Relaxed structures from a DFT study of these cases:
- cleavage on the (110) plane of RhAl (Pm-3m)
- the (110) surface of RhAl (Pm-3m); cut between atomic planes 2.10 Å apart, with Rh and Al outermost on both sides

They can include metastable forms, forms that only their symmetry keeps from distorting, and reference structures, such as a clean host or a free molecule. Many lattices were held, and may come from another functional. Learned potentials proposed many of the starting structures, and made any amorphous part.

A slab (8 Al and 8 Rh atoms), relaxed in r2SCAN with the first 4 atoms held:
16
Lattice="2.9765 0 0 0 4.2093 0 0 0 27.2" pbc="T T F"
Al 1.489 0 12.564
Rh 0 2.105 12.564
Rh 0 0 14.669
Al 1.489 2.105 14.669
Al 1.489 2.105 6.181
Rh 0 0 6.346
Al 1.489 0 8.327
Rh 0 2.105 8.406
Al 1.489 2.105 10.448
Rh 0 0 10.48
Al 1.489 0 16.785
Rh 0 2.105 16.753
Rh 0 0 18.827
Al 1.489 2.105 18.905
Rh 0 2.105 20.887
Al 1.489 0 21.052
